Relaxed structures: amorphous Si66Al17Ba17 oxynitride with 32% N

A learned potential made each cell by melting and quenching, and DFT then relaxed it at 0 K.

A cell of the glass, with its volume free (Al7Ba7N19O41Si26), relaxed in r2SCAN+rVV10:
100
Lattice="10.9221 0 0 0 10.9221 0 0 0 10.9221" pbc="T T T"
N 4.602 8.809 0.135
O 8.299 9.776 0.053
O 6.247 0.846 0.186
O 6.762 3.699 0.401
Si 9.981 9.421 0.362
O 8.776 1.385 0.793
O 4.234 2.815 0.783
O 2.006 6.58 0.759
Si 10.445 1.258 1.021
O 10.047 7.925 1.017
Si 1.24 5.166 1.247
Ba 3.573 0.129 1.442
O 6.737 7.587 1.45
O 10.465 10.55 1.438
Si 5.277 8.385 1.576
Si 6.754 3.6 2.049
Si 2.595 7.422 2.046
O 1.954 8.902 2.021
N 2.406 4.303 2.052
Si 3.925 3.677 2.199
N 4.214 7.063 2.152
O 10.852 2.012 2.337
O 0.177 5.829 2.308
O 6.09 2.067 2.439
N 5.409 4.684 2.433
Si 10.06 7.1 2.547
O 8.16 3.66 2.732
N 8.637 6.313 2.789
N 5.262 9.531 2.794
Si 7.463 7.417 2.964
Si 4.942 6.064 3.354
Ba 8.495 0.898 3.486
Al 1.188 8.855 3.642
O 2.069 7.146 3.688
N 10.432 8.243 3.789
N 7.78 8.963 3.807
N 4.055 2.93 3.867
Si 5.507 1.993 3.966
N 6.115 7.093 4.072
Si 6.066 8.965 4.133
Ba 0.993 3.109 4.235
O 4.876 0.591 4.471
O 2.137 9.915 4.561
N 3.921 5.485 4.703
O 6.746 2.379 4.864
Si 9.18 8.84 4.89
Si 2.526 6.414 5.116
Ba 8.354 4.409 5.179
Si 4.104 3.879 5.318
O 9.781 2.145 5.393
N 9.519 10.323 5.585
O 5.626 9.469 5.668
O 1.307 5.608 5.814
O 0.996 0.86 5.854
O 8.676 7.554 5.902
Si 4.898 0.013 5.984
O 3.046 7.521 6.142
Si 1.839 10.398 6.079
Si 10.277 0.789 6.173
O 2.823 3.455 6.246
O 5.351 3.708 6.432
N 3.387 10.885 6.747
Ba 5.493 6.959 6.868
O 5.705 1.014 6.982
N 1.101 9.297 7.106
Si 6.147 2.537 7.396
O 7.786 2.623 7.351
O 9.918 5.735 7.359
Si 8.769 6.913 7.44
Al 0.696 5.636 7.497
Al 2.389 8.13 7.641
N 10.3 1.13 7.897
Si 2.754 3.693 7.883
O 7.482 6.065 7.925
Si 3.255 0.646 8.322
O 1.119 3.973 8.265
O 3.489 5.035 8.303
Si 8.834 1.909 8.433
O 1.129 7.088 8.416
Al 10.897 8.62 8.389
O 3.227 2.275 8.495
N 9.119 8.186 8.485
O 3.857 8.327 8.57
O 1.839 0.221 8.882
O 5.742 2.841 8.938
O 6.32 9.084 8.858
Al 8.011 9.562 8.995
N 8.064 0.552 9.135
Si 0.282 0.413 9.25
O 9.344 3.224 9.313
O 4.334 10.887 9.334
Si 4.829 9.299 9.495
Al 0.143 3.277 9.731
N 10.795 9.772 9.845
N 0.326 1.604 10.493
Ba 4.401 5.884 10.5
Al 5.673 2.46 10.639
Ba 8.637 5.544 10.686
Si 7.779 0.498 10.784
O 0.391 4.568 10.908

A cell of the glass, with its volume free (Al7Ba6N19O40Si26), relaxed in r2SCAN+rVV10:
98
Lattice="10.8865 0 0 0 10.8865 0 0 0 10.8865" pbc="T T T"
Si 1.59 5.19 0.242
O 1.165 6.781 0.323
O 3.196 5.3 0.397
Al 4.999 5.453 0.518
O 5.749 1.226 0.63
O 5.33 7.213 0.801
O 8.861 4.422 0.971
Al 8.349 9.183 1.016
O 9.998 2.154 1.172
Ba 2.871 0.997 1.421
O 0.657 4.467 1.386
O 6.811 9.92 1.424
N 9.842 10.347 1.472
Si 10.161 3.685 1.67
Si 6.433 0.517 1.91
O 5.077 4.722 2.106
O 8.405 7.828 2.084
Si 9.407 0.969 2.161
O 2.825 3.169 2.248
Ba 3.197 7.581 2.406
N 7.768 1.269 2.717
O 5.164 0.644 3.012
Si 3.834 4.119 2.999
Al 0.099 9.934 3.075
O 10.007 3.418 3.291
Ba 7.387 4.311 3.253
O 1.934 9.842 3.341
O 9.465 5.843 3.434
Si 9.234 7.416 3.415
O 10.636 8.278 3.412
N 10.468 0.764 3.481
O 3.241 5.364 3.864
O 4.668 3.124 4.083
Si 4.707 1.483 4.383
Si 10.331 2.158 4.367
Al 7.6 1.049 4.627
Ba 0.702 5.242 4.749
N 3.149 0.917 4.792
O 4.087 9.095 4.77
Si 2.757 10.158 4.759
O 0.795 2.589 5.047
N 8.5 7.76 4.992
O 7.679 10.277 5.003
O 8.926 2.108 5.258
O 6.849 5.435 5.349
N 5.979 1.409 5.529
Si 8.661 9.28 5.74
O 10.123 10.038 5.666
Si 7.547 6.718 5.991
Al 2.125 1.995 6.138
Si 4.769 8.557 6.214
N 1.86 9.639 6.152
Ba 4.657 4.556 6.354
O 0.751 7.108 6.388
N 6.215 7.679 6.648
O 2.12 3.73 6.72
Si 0.414 10.364 6.734
N 3.535 7.491 6.787
Si 1.873 8.072 6.853
Si 5.348 0.827 7.046
N 0.799 1.046 7.218
N 3.883 1.73 7.243
O 8.568 6.192 7.188
N 5.293 9.944 7.164
N 8.263 9.182 7.471
O 10.843 4.75 7.594
Si 6.59 8.949 7.802
Ba 8.96 2.035 8.003
O 10.794 9.527 8.035
Si 1.516 4.3 8.171
O 6.338 1.194 8.342
O 2.853 5.335 8.312
Si 9.705 5.779 8.273
Si 3.332 6.858 8.381
N 2.06 7.972 8.748
Si 9.435 8.798 8.671
Si 3.426 1.872 8.839
Si 1.084 1.13 8.92
O 1.899 2.699 8.921
N 10.186 7.233 9.065
O 8.876 4.753 9.262
O 4.616 6.872 9.334
N 2.614 0.47 9.441
O 6.377 8.68 9.424
O 0.975 4.708 9.735
O 4.459 2.656 9.785
Al 2.516 9.59 9.778
N 10.656 0.895 9.853
Al 6.056 1.918 9.965
Si 0.714 7.741 9.961
O 7.589 2.741 10.132
N 9.022 9.44 10.161
Si 5.16 8.088 10.34
Si 7.929 4.284 10.497
O 6.513 5.01 10.649
O 3.967 9.139 10.649
N 0.909 9.3 10.658
Si 10.403 10.341 10.693

A cell of the glass, with its volume free (Al7Ba7N19O41Si26), relaxed in r2SCAN+rVV10:
100
Lattice="11.1212 0 0 0 11.1212 0 0 0 11.1212" pbc="T T T"
Si 10.078 2.187 0.062
Si 3.993 10.75 0.102
O 0.166 1.111 0.299
O 4.054 4.777 0.449
N 7.251 9.944 0.365
Si 7.574 2.55 0.498
N 3.26 1.064 0.616
N 6.718 7.043 0.573
Si 7.897 8.401 0.604
O 6.789 3.969 0.701
Si 7.444 5.493 0.687
O 6.382 1.498 0.784
N 1.719 3.211 0.97
Si 1.685 1.489 1.218
O 9.018 2.338 1.391
O 4.869 10.223 1.357
Al 4.662 1.92 1.567
Si 2.971 4.223 1.585
N 10.553 6.461 1.571
Ba 10.955 9.678 1.758
Al 6.511 10.923 1.813
Ba 4.029 7.89 2.056
O 8.068 5.53 2.236
O 8.502 8.233 2.151
O 2.262 5.521 2.251
O 4.033 3.316 2.405
Si 9.105 6.77 2.559
O 1.469 7.906 2.645
N 1.208 0.786 2.652
Si 0.877 6.403 2.666
O 5.466 1.131 2.905
O 7.87 10.818 2.975
Ba 10.243 3.217 3.81
O 5.021 10.139 4.01
N 0.374 5.757 4.14
O 9.059 6.836 4.149
Si 1.568 1.223 4.221
Ba 6.079 5.066 4.173
Si 4.862 0.599 4.333
O 1.66 2.937 4.263
N 5.154 7.44 4.297
O 9.952 9.532 4.333
Si 8.408 10.241 4.389
N 3.328 1.233 4.759
Si 5.686 8.878 4.897
O 3.863 4.325 5.04
O 7.357 9.16 4.982
O 7.879 3.083 5.093
Si 10.228 6.211 5.118
Si 3.033 2.989 5.19
N 0.422 0.911 5.427
O 5.959 1.14 5.427
N 8.67 0.457 5.49
O 1.444 9.174 5.452
Ba 2.765 6.871 5.574
Si 11.001 9.062 5.582
Si 7.456 1.645 5.762
O 9.439 5.016 5.858
O 10.555 7.525 6.091
Si 10.224 0.482 6.348
O 5.204 9.456 6.352
Al 8.132 4.056 6.711
O 2.666 2.797 6.759
O 6.508 4.775 6.838
O 10.423 9.987 6.833
Ba 2.436 0.155 7.274
O 7.522 2.22 7.311
O 4.966 6.85 7.323
O 1.504 5.44 7.709
O 9.982 1.203 7.791
Al 5.086 8.542 7.767
Al 2.587 3.944 8.036
Si 5.523 5.443 7.957
Ba 8.775 8.162 8.108
O 9.005 4.261 8.215
O 3.5 9.076 8.329
Al 8.414 1.366 8.56
N 4.146 4.687 8.692
O 7.62 11.026 8.986
Si 1.121 6.206 9.088
N 6.309 8.71 9.121
O 6.464 5.837 9.23
O 1.95 2.843 9.272
O 1.535 7.779 9.276
O 10.685 6.252 9.526
Si 9.283 4.108 9.738
Si 3.003 8.371 9.686
Si 6.573 10.192 9.91
O 5.08 10.966 10.007
Si 3.625 5.458 10.143
Al 5.88 7.236 10.091
N 8.553 2.399 10.162
N 1.894 5.295 10.292
N 4.014 7.132 10.258
N 10.743 3.537 10.426
Si 1.309 3.684 10.487
N 8.781 5.314 10.807
N 9.258 8.108 10.752
O 2.864 9.588 10.814
Si 9.938 6.6 10.985

A cell of the glass, with its volume free (Al6Ba7N20O42Si28), relaxed in r2SCAN+rVV10:
103
Lattice="11.2435 0 0 0 11.2435 0 0 0 11.2435" pbc="T T T"
N 1.708 0.904 0.005
O 8.378 7.52 0.124
O 2.609 6.729 0.552
Si 4.085 6.095 0.842
O 11.101 7.175 0.807
N 5.32 7.307 0.81
O 1.643 9.328 0.936
Si 2.456 10.739 0.885
N 8.932 3.055 0.987
N 2.717 3.193 1.215
Ba 7.138 5.009 1.152
Si 9.581 7.644 1.233
Si 1.613 1.87 1.473
Al 1.45 7.676 1.508
Si 6.669 11.21 1.465
O 6.529 1.739 1.622
O 9.785 9.264 1.589
O 6.482 9.51 1.576
O 3.939 11.053 1.607
N 8.368 0.22 1.917
Si 8.178 2.009 2.022
Si 5.573 8.277 2.16
N 4.403 5.276 2.279
N 1.655 0.418 2.421
O 0.267 2.367 2.44
Si 3.63 3.827 2.553
N 9.1 6.768 2.602
Si 9.25 10.258 2.784
O 5.907 0.021 3.142
Si 4.342 10.685 3.093
N 1.76 7.239 3.218
O 6.521 7.459 3.238
N 4.284 8.952 3.171
O 4.743 2.906 3.292
Ba 11.176 5.076 3.287
Si 0.422 0.96 3.463
Al 6.083 1.854 3.544
N 7.798 2.653 3.6
Si 8.132 7.597 3.654
N 10.45 10.983 3.732
O 2.493 3.903 3.774
Si 2.829 8.281 3.823
O 8.387 9.242 3.796
O 3.609 0.334 4.176
Ba 5.981 5.206 4.67
Al 8.624 2.219 5.137
O 8.025 6.948 5.136
O 2.433 9.154 5.087
N 0.157 1.493 5.167
O 5.67 1.605 5.331
Si 10.208 0.172 5.439
Si 2.597 3.717 5.382
Si 4.133 1.105 5.489
N 8.617 0.574 5.806
O 3.06 2.246 5.857
O 9.682 3.371 5.904
N 1.051 4.171 5.882
O 10.656 6.241 5.869
O 4.674 7.12 5.897
O 3.747 4.686 6.046
Ba 6.868 9.826 6.113
Si 11.209 2.852 6.257
O 2.107 6.637 6.527
Al 9.107 6.775 6.511
O 4.14 11.103 6.502
Al 1.956 8.504 6.578
O 10.815 10.429 6.568
Si 3.708 6.186 6.718
Si 0.633 5.639 6.759
O 9.069 8.45 7.096
O 0.434 8.223 7.29
O 8.283 5.655 7.562
Si 10.43 9.216 7.589
O 2.99 9.149 7.83
O 0.224 2.663 7.872
Si 3.586 10.645 7.953
O 5.987 4.375 8.338
O 3.932 6.091 8.328
N 0.393 5.392 8.365
O 2.515 0.506 8.478
O 5.091 10.852 8.659
Si 7.429 5.202 8.814
Ba 6.457 1.846 8.922
Si 0.509 3.859 9.033
O 10.482 9.497 9.15
Si 5.063 5.433 9.321
N 6.493 6.288 9.703
Ba 1.32 7.59 9.673
O 1.929 3.75 9.836
O 8.795 1.645 9.861
O 8.155 4.179 9.867
O 6.023 9.007 9.938
Si 2.974 0.871 10.039
N 4.052 2.147 10.097
O 10.691 3.525 10.229
Si 5.156 10.302 10.253
Si 9.184 3.032 10.566
N 3.489 10.492 10.564
Si 3.266 3.465 10.755
N 4.304 4.899 10.754
Al 6.692 7.713 10.805
Ba 10.361 11.174 10.866
O 6.184 0.042 11.105

A cell of the glass, with its volume free (Al7Ba7N19O41Si26), relaxed in r2SCAN+rVV10:
100
Lattice="11.1841 0 0 0 11.1841 0 0 0 11.1841" pbc="T T T"
O 9.398 8.917 0.371
O 0.395 10.495 0.436
Ba 3.299 7.897 0.523
O 2.452 0.822 0.784
O 10.387 5.975 0.817
Si 8.06 9.645 0.985
Al 7.477 1.001 1.112
O 9.244 1.654 1.089
Ba 8.026 4.333 1.258
O 7.108 8.362 1.285
Si 1.338 11.102 1.612
O 5.652 4.432 1.972
Ba 3.569 2.993 2.142
O 5.012 9.71 2.198
Al 10.267 6.805 2.324
N 4.997 7.077 2.319
O 11.175 8.268 2.317
N 8.231 10.685 2.287
O 6.375 1.664 2.411
O 10.47 3.329 2.415
Si 10.084 1.703 2.48
Si 5.978 8.4 2.454
N 2.189 9.919 2.466
N 0.327 0.726 2.8
O 8.581 6.529 2.848
Si 5.217 5.58 2.986
O 1.597 4.332 3.176
Al 3.846 10.447 3.222
Si 1.186 8.751 3.29
Si 0.079 4.141 3.614
O 2.118 7.446 3.552
O 3.805 5.219 3.728
N 9.024 1.543 3.807
N 10.727 5.741 3.864
Si 8.239 11.149 3.861
N 4.305 0.957 4.04
Si 5.932 1.481 3.968
Al 2.163 5.758 4.03
O 6.531 8.531 3.976
Si 9.055 5.866 4.276
O 6.203 5.556 4.361
Si 0.594 0.166 4.518
N 8.462 4.273 4.593
N 0.48 9.567 4.635
O 6.861 0.307 4.664
O 6.118 2.884 4.84
O 8.735 9.73 4.814
Si 9.322 2.817 4.949
O 3.433 9.969 4.915
N 11.059 3.118 4.977
Si 6.832 4.305 5.215
Ba 4.352 7.548 5.185
N 1.844 1.004 5.345
Al 7.578 8.378 5.312
Si 3.45 0.353 5.449
O 8.627 6.937 5.44
N 10.463 0.245 5.645
Si 10.24 9.746 5.622
O 2.105 5.934 5.804
Si 1.073 2.42 6.133
O 2.364 3.382 6.336
O 8.849 2.313 6.411
O 6.518 8.291 6.732
O 6.962 4.733 6.786
Si 10.031 1.289 6.925
Si 2.776 4.858 6.851
O 4.365 5.029 6.863
O 4.108 0.303 6.952
N 9.979 8.95 7.076
N 0.189 2.064 7.51
O 3.921 7.95 7.633
Ba 1.423 7.873 7.782
O 9.226 0.384 8.012
Al 5.674 4.99 7.99
Ba 8.685 6.492 8.008
Si 5.469 8.137 8.043
O 2.215 5.229 8.313
Si 9.419 9.97 8.298
Si 4.569 11.159 8.493
O 6.02 6.671 8.669
O 7.945 9.558 8.832
N 5.969 0.851 9.021
N 5.368 9.627 8.952
O 5.798 3.728 9.179
O 3.239 0.309 9.426
O 10.53 10.039 9.482
O 11.051 5.232 9.599
Si 6.752 10.531 9.551
Al 1.575 4.43 9.732
Ba 10.653 1.644 10.046
Si 5.861 2.31 9.972
N 1.826 2.732 10.187
Si 2.925 1.56 10.485
N 0.559 7.881 10.46
O 4.438 2.141 10.834
Si 0.307 6.254 10.841
Si 10.841 9.216 10.882
O 7.072 2.327 11.044
O 1.82 5.614 11.108
N 7.312 10.743 11.103

A cell of the glass, with its volume free (Al7Ba7N19O41Si26), relaxed in r2SCAN+rVV10:
100
Lattice="11.079 0 0 0 11.079 0 0 0 11.079" pbc="T T T"
Si 3.35 8.375 0.017
O 9.404 10.824 0.022
N 0.389 6.786 0.106
O 2.598 0.807 0.368
Ba 8.883 5.83 0.354
N 1.989 8.973 0.824
O 4.579 7.677 0.868
N 7.171 1.881 1.013
Ba 2.598 5.047 1.143
Si 5.489 1.894 1.154
Si 0.732 7.903 1.378
Al 1.937 10.709 1.389
Si 10.082 10.527 1.476
O 4.766 3.348 1.671
N 7.563 7.99 1.725
O 0.359 0.212 1.799
N 10.331 8.878 1.846
Al 5.805 7.911 2.187
O 8.947 0.156 2.506
N 4.82 1.096 2.504
Si 8.045 1.586 2.477
O 5.308 9.543 2.577
Si 8.944 8.121 2.689
O 8.927 2.95 2.75
N 1.289 7.077 2.806
O 2.753 10.614 2.931
O 9.606 6.645 3.004
Si 4.388 2.6 3.148
O 0.882 4.371 3.055
Si 4.353 10.672 3.165
O 2.831 2.682 3.604
O 5.635 6.679 3.623
Al 11.014 5.838 3.724
N 7.22 1.158 3.918
N 3.162 5.286 4.096
Si 1.991 4.009 4.162
Si 2.318 6.88 4.21
Si 9.388 3.228 4.306
N 8.855 9.072 4.26
N 5.351 3.251 4.389
Al 4.912 5.056 4.457
Ba 0.806 9.634 4.459
Al 8.297 10.846 4.516
O 10.217 1.806 4.661
O 10.064 4.605 4.66
N 3.167 8.182 4.797
O 4.44 10.696 4.811
Si 6.703 2.351 5.034
Si 6.227 7.063 5.148
O 7.991 3.359 5.209
O 7.826 6.799 5.207
N 1.037 6.403 5.266
O 1.431 3.441 5.609
Si 4.131 9.252 5.639
Si 8.763 8.087 5.669
O 5.638 5.724 5.916
N 5.696 8.499 5.878
Si 10.089 1.158 6.203
N 8.642 0.355 6.263
Ba 3.633 1.663 6.489
O 0.269 0.164 6.603
O 6.331 1.896 6.571
N 10.121 7.582 6.607
Si 0.326 6.517 6.765
Si 0.45 3.534 6.927
O 10.204 2.602 7.008
N 8.032 8.648 7.096
N 3.619 9.753 7.135
O 10.945 4.999 7.278
Si 6.416 8.936 7.433
Al 7.382 0.755 7.557
Ba 8.017 4.854 7.556
Ba 3.888 6.794 7.648
O 3.664 4.251 7.902
O 6.309 10.496 7.91
O 1.431 2.937 8.075
Si 9.313 8.109 8.1
O 1.088 7.027 8.175
Al 0.189 10.517 8.304
O 5.936 7.987 8.637
O 10.034 9.378 8.747
Si 3.177 10.123 8.665
O 3.413 0.704 8.881
Si 2.499 3.857 8.893
O 1.631 9.833 8.909
O 8.967 6.864 9.053
O 10.882 0.876 9.184
N 8 1.278 9.282
O 1.629 5.004 9.651
Si 1.274 6.623 9.784
Si 9.568 1.01 10.028
O 3.963 9.504 10.033
O 7.401 3.979 10.097
O 2.839 7.14 10.108
O 3.038 3.01 10.178
Si 3.451 1.449 10.316
Si 7.841 2.518 10.53
Ba 6.742 9.735 10.577
O 5.032 1.431 10.752
O 9.472 2.408 10.925
